Relaxed structures from a DFT study of interstitial K at the 90° Shockley partial in Si (Fd-3m)

They can include metastable forms and reference structures, such as a clean host or a free molecule. Learned potentials proposed many of the starting structures, and made any amorphous part.

The defect in the dipole's cell (KSi576, charge -1), relaxed in r2SCAN:
577
Lattice="18.8602 -18.9094 0.0129 21.0645 18.9094 -0.0214 0 0 15.3992" pbc="T T T"
Si 19.659 -16.15 0.009
Si 21.843 -15.345 0.014
Si 15.07 -12.995 0.008
Si 21.741 -12.989 0.009
Si 17.291 -12.204 0.012
Si 23.925 -12.159 0.008
Si 10.543 -9.857 0.011
Si 17.25 -9.841 0.008
Si 23.89 -9.817 0.004
Si 19.473 -9.057 0.007
Si 19.495 -6.699 0.006
Si 8.261 -5.882 0.008
Si 15.055 -5.901 0.001
Si 21.718 -5.908 0.003
Si 28.325 -5.928 0.021
Si 21.812 -3.552 0.003
Si 28.362 -3.581 0.029
Si 15.156 -3.539 0.001
Si 3.687 -2.758 0.019
Si 17.421 -2.762 0
Si 17.73 -0.416 0.008
Si 1.104 0.398 0.023
Si 20.263 2.742 0.004
Si 7.349 2.792 -0.001
Si 13.754 2.888 0.015
Si 22.506 3.546 0.001
Si 15.964 3.597 0.006
Si 36.234 3.551 -0.003
Si 16.023 5.934 0.009
Si 22.623 5.902 0.003
Si 29.343 5.87 0.004
Si 18.234 6.704 0.003
Si 24.862 6.682 0.005
Si 24.897 9.048 0.004
Si 11.64 9.062 -0.011
Si 18.252 9.051 0.006
Si 13.847 9.825 0.027
Si 20.461 9.843 -0.001
Si 27.13 9.833 0.013
Si 20.427 12.198 -0.004
Si 27.107 12.208 0.001
Si 16.017 12.931 -0.009
Si 22.635 12.992 -0.004
Si 22.544 15.351 -0.008
Si 18.101 16.127 -0.006
Si 3.365 -0.398 0.077
Si 7.639 0.429 0.068
Si 13.817 12.159 0.062
Si 30.582 -2.841 0.171
Si 13.353 0.605 0.26
Si 31.117 -0.593 0.703
Si 11.142 0.615 1.254
Si 33.41 -0.625 1.673
Si 11.718 -3.43 1.803
Si 10.587 2.867 1.757
Si 16.356 -16.146 1.922
Si 18.55 -15.343 1.934
Si 18.425 -12.987 1.933
Si 25.026 -12.957 1.92
Si 13.903 -12.244 1.931
Si 20.631 -12.199 1.933
Si 13.889 -9.856 1.926
Si 20.585 -9.845 1.929
Si 27.18 -9.816 1.904
Si 16.125 -9.06 1.935
Si 29.4 -9.094 1.924
Si 9.426 -9.041 1.941
Si 22.791 -9.047 1.93
Si 29.386 -6.772 1.933
Si 16.152 -6.689 1.937
Si 22.802 -6.701 1.928
Si 9.433 -6.639 1.928
Si 18.393 -5.91 1.933
Si 25.015 -5.923 1.922
Si 11.68 -5.828 1.867
Si 18.495 -3.551 1.936
Si 25.078 -3.577 1.922
Si 4.84 -3.534 1.949
Si 33.744 -2.921 1.936
Si 20.737 -2.755 1.926
Si 14.048 -2.708 1.905
Si 27.437 -0.479 1.855
Si 21.018 -0.406 1.908
Si 23.274 0.394 1.856
Si 37.746 0.403 1.901
Si 16.977 2.747 1.936
Si 23.609 2.737 1.917
Si 30.228 2.72 1.928
Si 4.085 2.761 1.931
Si 32.743 3.447 1.877
Si 19.2 3.541 1.932
Si 25.893 3.496 1.912
Si 6.235 3.61 1.903
Si 12.722 3.726 1.919
Si 32.721 5.84 1.91
Si 19.306 5.895 1.929
Si 25.984 5.87 1.921
Si 12.741 6.034 1.929
Si 14.956 6.736 1.934
Si 21.528 6.695 1.928
Si 8.345 6.77 1.859
Si 28.264 9.031 1.938
Si 14.954 9.065 1.947
Si 21.562 9.054 1.928
Si 17.156 9.842 1.931
Si 23.785 9.846 1.927
Si 17.118 12.186 1.929
Si 23.76 12.211 1.925
Si 19.314 12.977 1.922
Si 25.983 13.01 1.927
Si 19.223 15.325 1.91
Si 21.405 16.139 1.915
Si 21.11 18.5 1.918
Si 31.581 -6.008 2.026
Si 27.292 -2.827 1.951
Si 7.063 -2.705 1.955
Si 14.533 -0.382 2.005
Si 4.491 0.415 2
Si 16.746 0.394 1.958
Si 28.239 6.636 1.959
Si 31.554 -3.68 2.101
Si 6.803 -0.338 2.105
Si 29.574 0.323 2.228
Si 11.24 -0.345 3.46
Si 34.463 0.314 3.719
K 31.827 1.168 3.652
Si 9.477 3.686 3.692
Si 26.078 -9.071 3.836
Si 12.769 -9.033 3.844
Si 26.066 -6.744 3.848
Si 12.785 -6.636 3.821
Si 21.81 -3.557 3.849
Si 24.03 -2.764 3.847
Si 10.66 -2.651 3.75
Si 36.702 -0.453 3.808
Si 24.229 -0.411 3.822
Si 1.115 0.403 3.849
Si 26.432 0.371 3.78
Si 13.696 2.777 3.825
Si 34.129 2.769 3.797
Si 22.519 3.54 3.844
Si 36.315 3.579 3.832
Si 22.633 5.901 3.848
Si 9.453 6.011 3.761
Si 24.875 6.686 3.844
Si 11.647 6.774 3.849
Si 24.914 9.06 3.847
Si 27.149 12.253 3.847
Si 22.624 12.984 3.848
Si 22.525 15.34 3.843
Si 18.131 16.107 3.846
Si 19.658 -16.148 3.868
Si 21.842 -15.342 3.869
Si 15.081 -12.978 3.855
Si 21.734 -12.992 3.86
Si 17.302 -12.198 3.858
Si 23.926 -12.194 3.855
Si 10.544 -9.869 3.861
Si 23.878 -9.852 3.852
Si 17.258 -9.84 3.856
Si 19.48 -9.058 3.855
Si 19.499 -6.703 3.853
Si 28.283 -6.045 3.853
Si 15.04 -5.876 3.86
Si 21.719 -5.908 3.852
Si 8.322 -5.804 3.862
Si 28.286 -3.739 3.867
Si 34.823 -3.617 3.887
Si 15.116 -3.502 3.867
Si 8.315 -3.389 3.852
Si 3.661 -2.766 3.865
Si 17.401 -2.75 3.863
Si 3.347 -0.405 3.87
Si 17.717 -0.405 3.92
Si 13.437 0.42 3.896
Si 19.978 0.391 3.871
Si 20.276 2.74 3.854
Si 26.959 2.691 3.873
Si 7.303 2.895 3.854
Si 15.913 3.548 3.856
Si 29.353 5.827 3.914
Si 16.001 5.901 3.858
Si 31.6 6.639 3.852
Si 18.216 6.683 3.852
Si 18.242 9.034 3.852
Si 11.636 9.095 3.857
Si 13.855 9.818 3.878
Si 20.451 9.834 3.853
Si 27.149 9.863 3.855
Si 13.835 12.142 3.913
Si 20.418 12.19 3.851
Si 16.019 12.95 3.866
Si 30.42 -2.867 4.032
Si 29.286 3.43 3.986
Si 7.713 0.605 4.121
Si 29.734 -0.651 4.562
Si 9.916 0.607 5.122
Si 27.571 -0.633 5.547
Si 10.454 2.852 5.624
Si 11.709 -3.439 5.735
Si 33.425 -0.448 5.743
Si 37.744 0.398 5.743
Si 8.358 6.751 5.712
Si 16.329 -16.154 5.804
Si 18.531 -15.353 5.798
Si 18.415 -12.996 5.79
Si 25.024 -12.942 5.794
Si 13.934 -12.212 5.783
Si 20.623 -12.208 5.787
Si 20.575 -9.854 5.784
Si 13.903 -9.837 5.768
Si 27.187 -9.825 5.757
Si 16.137 -9.055 5.779
Si 22.782 -9.063 5.777
Si 29.394 -9.063 5.792
Si 9.426 -9.046 5.787
Si 16.162 -6.69 5.775
Si 22.788 -6.719 5.779
Si 29.381 -6.74 5.801
Si 9.433 -6.647 5.783
Si 24.997 -5.952 5.775
Si 31.587 -5.995 5.844
Si 18.401 -5.914 5.778
Si 11.675 -5.835 5.759
Si 4.824 -3.551 5.781
Si 18.506 -3.558 5.777
Si 25.036 -3.62 5.78
Si 27.243 -2.921 5.776
Si 20.748 -2.758 5.778
Si 33.7 -2.808 5.789
Si 7.032 -2.708 5.769
Si 14.011 -2.701 5.815
Si 21.038 -0.412 5.792
Si 4.328 0.409 5.823
Si 16.586 0.402 5.842
Si 23.263 0.404 5.776
Si 16.965 2.742 5.782
Si 23.591 2.747 5.779
Si 4.088 2.773 5.782
Si 19.197 3.535 5.775
Si 25.856 3.53 5.776
Si 32.878 3.499 5.778
Si 6.244 3.632 5.798
Si 12.668 3.58 5.751
Si 12.708 5.927 5.759
Si 19.304 5.894 5.776
Si 25.973 5.893 5.778
Si 32.777 5.875 5.768
Si 14.922 6.692 5.782
Si 21.529 6.687 5.774
Si 28.223 6.671 5.807
Si 14.937 9.033 5.799
Si 21.561 9.047 5.776
Si 28.258 9.053 5.785
Si 17.147 9.811 5.778
Si 23.785 9.835 5.773
Si 17.121 12.153 5.777
Si 23.755 12.199 5.77
Si 19.31 12.974 5.778
Si 25.974 12.995 5.77
Si 19.228 15.328 5.781
Si 21.413 16.142 5.773
Si 21.137 18.507 5.761
Si 31.558 -3.668 5.901
Si 6.536 -0.373 5.881
Si 14.268 -0.341 5.942
Si 30.61 2.68 5.947
Si 31.14 0.301 6.269
Si 9.821 -0.372 7.307
Si 10.412 -2.681 7.593
Si 24.407 -0.416 7.645
Si 26.717 0.338 7.561
Si 34.509 0.366 7.63
Si 9.473 3.677 7.584
Si 9.445 6 7.638
Si 19.656 -16.15 7.725
Si 21.842 -15.346 7.72
Si 15.067 -12.999 7.714
Si 21.74 -12.99 7.712
Si 17.288 -12.206 7.715
Si 23.924 -12.16 7.71
Si 10.545 -9.867 7.712
Si 17.249 -9.843 7.71
Si 23.889 -9.819 7.706
Si 12.776 -9.055 7.695
Si 19.473 -9.057 7.709
Si 26.097 -9.038 7.683
Si 12.805 -6.672 7.672
Si 19.496 -6.699 7.708
Si 26.105 -6.698 7.699
Si 8.261 -5.882 7.707
Si 15.055 -5.902 7.702
Si 21.719 -5.907 7.706
Si 28.32 -5.934 7.723
Si 21.816 -3.551 7.708
Si 28.351 -3.589 7.736
Si 34.803 -3.643 7.692
Si 8.19 -3.508 7.696
Si 15.156 -3.539 7.702
Si 3.686 -2.757 7.722
Si 17.421 -2.762 7.702
Si 24.045 -2.757 7.703
Si 17.73 -0.416 7.71
Si 36.723 -0.42 7.673
Si 1.105 0.398 7.744
Si 19.959 0.396 7.693
Si 20.264 2.742 7.704
Si 27 2.695 7.665
Si 34.018 2.701 7.718
Si 7.348 2.792 7.699
Si 13.752 2.888 7.713
Si 22.508 3.545 7.704
Si 36.227 3.547 7.708
Si 15.962 3.598 7.703
Si 29.355 5.844 7.723
Si 16.021 5.935 7.707
Si 22.624 5.902 7.703
Si 31.603 6.642 7.696
Si 11.651 6.739 7.679
Si 18.233 6.705 7.702
Si 24.864 6.681 7.705
Si 24.898 9.047 7.703
Si 11.64 9.062 7.689
Si 18.251 9.052 7.706
Si 13.846 9.826 7.723
Si 20.46 9.843 7.701
Si 27.13 9.833 7.712
Si 20.426 12.198 7.703
Si 27.106 12.207 7.7
Si 16.015 12.932 7.692
Si 22.634 12.993 7.698
Si 22.544 15.351 7.698
Si 18.101 16.125 7.693
Si 3.366 -0.397 7.787
Si 7.638 0.429 7.769
Si 29.298 3.452 7.772
Si 13.816 12.16 7.757
Si 30.573 -2.876 7.874
Si 13.352 0.606 7.957
Si 31.114 -0.649 8.438
Si 11.141 0.615 8.952
Si 33.338 -0.617 9.389
Si 11.717 -3.43 9.502
Si 10.587 2.867 9.456
Si 16.327 -16.152 9.644
Si 18.528 -15.347 9.644
Si 18.42 -12.992 9.637
Si 25.027 -12.957 9.62
Si 13.888 -12.258 9.636
Si 20.627 -12.2 9.634
Si 13.884 -9.866 9.627
Si 20.585 -9.845 9.63
Si 27.18 -9.818 9.604
Si 16.119 -9.067 9.636
Si 29.399 -9.096 9.625
Si 9.426 -9.042 9.639
Si 22.793 -9.043 9.631
Si 29.386 -6.776 9.634
Si 16.15 -6.694 9.637
Si 22.811 -6.694 9.629
Si 9.433 -6.64 9.627
Si 18.392 -5.913 9.634
Si 25.025 -5.91 9.625
Si 11.679 -5.828 9.566
Si 18.495 -3.552 9.637
Si 25.105 -3.559 9.627
Si 4.84 -3.533 9.649
Si 33.737 -2.91 9.637
Si 20.737 -2.755 9.629
Si 14.047 -2.708 9.604
Si 21.023 -0.405 9.612
Si 27.576 -0.431 9.593
Si 23.282 0.393 9.565
Si 37.709 0.397 9.623
Si 16.973 2.748 9.633
Si 23.613 2.737 9.617
Si 4.087 2.761 9.634
Si 32.721 3.387 9.625
Si 19.196 3.542 9.629
Si 25.899 3.497 9.615
Si 6.237 3.61 9.604
Si 12.722 3.727 9.618
Si 32.714 5.801 9.618
Si 19.304 5.896 9.628
Si 25.986 5.87 9.621
Si 12.741 6.035 9.627
Si 14.956 6.737 9.632
Si 21.527 6.696 9.627
Si 8.345 6.769 9.559
Si 28.264 9.033 9.637
Si 14.953 9.066 9.645
Si 21.561 9.055 9.628
Si 17.154 9.843 9.631
Si 23.784 9.847 9.626
Si 17.115 12.186 9.631
Si 23.76 12.211 9.625
Si 19.308 12.984 9.625
Si 25.982 13.012 9.625
Si 19.21 15.335 9.62
Si 21.397 16.14 9.618
Si 21.085 18.499 9.629
Si 31.583 -6.02 9.727
Si 27.322 -2.788 9.661
Si 7.063 -2.705 9.655
Si 14.53 -0.382 9.703
Si 4.495 0.415 9.704
Si 16.742 0.396 9.657
Si 30.371 2.646 9.736
Si 28.241 6.639 9.661
Si 31.559 -3.698 9.807
Si 6.806 -0.338 9.806
Si 29.767 0.347 10.051
Si 11.241 -0.345 11.158
Si 10.66 -2.65 11.449
Si 34.247 0.333 11.396
Si 9.48 3.685 11.392
Si 26.08 -9.067 11.536
Si 12.767 -9.033 11.543
Si 26.074 -6.739 11.548
Si 12.784 -6.637 11.52
Si 21.817 -3.556 11.549
Si 24.039 -2.76 11.546
Si 24.26 -0.409 11.521
Si 36.564 -0.422 11.494
Si 1.11 0.403 11.547
Si 26.473 0.375 11.478
Si 20.27 2.741 11.55
Si 33.978 2.701 11.521
Si 13.696 2.778 11.524
Si 22.512 3.542 11.538
Si 36.205 3.528 11.534
Si 22.631 5.902 11.546
Si 9.455 6.009 11.461
Si 31.599 6.639 11.548
Si 24.873 6.689 11.541
Si 11.648 6.772 11.549
Si 24.913 9.062 11.544
Si 27.147 9.87 11.549
Si 27.148 12.258 11.544
Si 22.622 12.984 11.547
Si 22.522 15.34 11.542
Si 18.102 16.14 11.543
Si 19.655 -16.148 11.567
Si 21.84 -15.342 11.568
Si 15.058 -13.016 11.555
Si 21.734 -12.992 11.559
Si 17.281 -12.219 11.558
Si 23.926 -12.193 11.554
Si 10.543 -9.87 11.559
Si 17.249 -9.855 11.555
Si 23.881 -9.85 11.552
Si 19.472 -9.065 11.554
Si 19.498 -6.707 11.553
Si 28.291 -6.038 11.554
Si 15.039 -5.877 11.559
Si 21.72 -5.908 11.552
Si 8.323 -5.803 11.56
Si 28.306 -3.73 11.566
Si 34.81 -3.618 11.588
Si 15.114 -3.503 11.566
Si 8.316 -3.389 11.551
Si 3.659 -2.766 11.564
Si 17.399 -2.75 11.562
Si 3.343 -0.406 11.569
Si 17.711 -0.404 11.617
Si 13.436 0.42 11.595
Si 19.97 0.392 11.566
Si 26.971 2.697 11.573
Si 7.307 2.895 11.554
Si 15.912 3.549 11.555
Si 29.352 5.829 11.611
Si 16 5.902 11.557
Si 18.216 6.683 11.551
Si 18.241 9.034 11.551
Si 11.636 9.092 11.557
Si 13.855 9.813 11.58
Si 20.449 9.836 11.553
Si 13.834 12.135 11.617
Si 20.415 12.192 11.55
Si 16.014 12.949 11.566
Si 30.441 -2.866 11.736
Si 29.304 3.43 11.674
Si 7.718 0.605 11.821
Si 29.876 -0.615 12.256
Si 9.919 0.607 12.822
Si 27.652 -0.613 13.223
Si 10.456 2.852 13.325
Si 11.709 -3.438 13.434
Si 33.397 -0.437 13.424
Si 37.704 0.392 13.408
Si 8.36 6.751 13.411
Si 21.111 18.507 13.444
Si 16.305 -16.158 13.48
Si 18.514 -15.358 13.488
Si 18.411 -13 13.485
Si 25.026 -12.942 13.492
Si 13.931 -12.211 13.478
Si 20.62 -12.209 13.485
Si 20.576 -9.854 13.482
Si 13.902 -9.837 13.466
Si 27.188 -9.826 13.456
Si 16.135 -9.055 13.477
Si 22.783 -9.06 13.476
Si 29.395 -9.065 13.492
Si 9.425 -9.041 13.483
Si 16.161 -6.691 13.473
Si 22.794 -6.714 13.478
Si 29.384 -6.742 13.501
Si 9.433 -6.644 13.482
Si 31.589 -5.999 13.548
Si 18.4 -5.915 13.476
Si 25.005 -5.942 13.472
Si 11.675 -5.833 13.458
Si 4.824 -3.551 13.479
Si 18.505 -3.559 13.474
Si 25.055 -3.607 13.476
Si 27.266 -2.896 13.469
Si 20.746 -2.758 13.473
Si 33.691 -2.799 13.49
Si 7.033 -2.709 13.467
Si 14.011 -2.7 13.514
Si 21.032 -0.412 13.482
Si 4.332 0.409 13.518
Si 16.584 0.402 13.541
Si 23.253 0.405 13.457
Si 16.964 2.742 13.482
Si 23.58 2.749 13.47
Si 4.092 2.773 13.478
Si 19.195 3.536 13.474
Si 25.84 3.536 13.461
Si 32.843 3.51 13.471
Si 6.247 3.633 13.496
Si 12.67 3.58 13.452
Si 12.709 5.926 13.46
Si 19.303 5.894 13.475
Si 25.968 5.898 13.475
Si 32.775 5.883 13.467
Si 14.923 6.691 13.484
Si 21.528 6.687 13.472
Si 28.214 6.689 13.492
Si 14.938 9.031 13.501
Si 21.561 9.046 13.473
Si 28.255 9.065 13.478
Si 17.147 9.81 13.477
Si 23.785 9.835 13.472
Si 17.12 12.151 13.474
Si 23.755 12.199 13.468
Si 19.305 12.983 13.474
Si 25.975 12.995 13.469
Si 19.215 15.341 13.469
Si 21.405 16.144 13.468
Si 31.56 -3.674 13.608
Si 6.539 -0.373 13.578
Si 14.267 -0.34 13.642
Si 30.617 2.679 13.575
Si 31.21 0.372 13.898
Si 9.823 -0.372 15.007
Si 26.688 0.338 15.208
Si 10.412 -2.682 15.293
Si 24.386 -0.416 15.323
Si 34.522 0.376 15.292
Si 26.968 2.696 15.346
Si 9.474 3.676 15.284
Si 9.445 6 15.338
Si 12.776 -9.052 15.392
Si 26.099 -9.034 15.381
Si 12.805 -6.67 15.371
Si 26.109 -6.694 15.397
Si 34.803 -3.644 15.385
Si 8.19 -3.509 15.396
Si 24.039 -2.757 15.392
Si 36.73 -0.416 15.364
Si 19.957 0.396 15.388
Si 34.022 2.714 15.388
Si 29.246 3.49 15.356
Si 11.651 6.739 15.38
Si 31.598 6.657 15.385
